Relaxed crystal structures

MgGaF5 (C2221), relaxed in r2SCAN+rVV10:
{"group": "C222_1", "cell": {"a": 4.716, "b": 14.083, "c": 4.559}, "sites": [["Mg", "4b", 0, 0.1886, 0.25], ["Ga", "4b", 0, 0.4085, 0.25], ["F", "4a", 0.6656, 0, 0], ["F", "8c", 0.1709, 0.3024, 0.0328], ["F", "8c", 0.1937, 0.101, 0.9974]]}

MgGaF5 (C2/c), relaxed in r2SCAN+rVV10:
{"group": "C2/c", "cell": {"a": 7.192, "b": 7.318, "c": 7.098, "beta": 119.64}, "sites": [["Ga", "4a", 0, 0, 0], ["Mg", "4b", 0, 0.5, 0], ["F", "4e", 0, 0.0716, 0.25], ["F", "8f", 0.3038, 0.9749, 0.1563], ["F", "8f", 0.0226, 0.247, 0.957]]}

MgInF5 (C2/c), relaxed in r2SCAN+rVV10:
{"group": "C2/c", "cell": {"a": 8.628, "b": 6.357, "c": 7.245, "beta": 114.31}, "sites": [["Mg", "4a", 0, 0, 0], ["In", "4e", 0, 0.4467, 0.25], ["F", "4e", 0, 0.1077, 0.25], ["F", "8f", 0.0184, 0.3102, 0.9623], ["F", "8f", 0.2448, 0.0425, 0.6323]]}

MgInF5 (C2/c), relaxed in r2SCAN+rVV10:
{"group": "C2/c", "cell": {"a": 7.957, "b": 7.594, "c": 7.646, "beta": 123.57}, "sites": [["In", "4a", 0, 0, 0], ["Mg", "4b", 0, 0.5, 0], ["F", "4e", 0, 0.0939, 0.25], ["F", "8f", 0.3121, 0.9703, 0.1881], ["F", "8f", 0.03, 0.261, 0.9539]]}

MgGeF6 (R-3), relaxed in r2SCAN+rVV10:
{"group": "R-3", "cell": {"a": 4.904, "c": 13.139}, "sites": [["Mg", "3a", 0, 0, 0], ["Ge", "3b", 0, 0, 0.5], ["F", "18f", 0.0183, 0.3874, 0.2458]]}

MgHgF4 (C2/c), relaxed in r2SCAN+rVV10:
{"group": "I2/a", "cell": {"a": 5.439, "b": 10.998, "c": 5.086, "beta": 97.8}, "sites": [["Hg", "4e", 0.25, 0.1115, 0], ["Mg", "4e", 0.25, 0.6653, 0], ["F", "8f", 0.024, 0.717, 0.2589], ["F", "8f", 0.91, 0.4566, 0.2386]]}
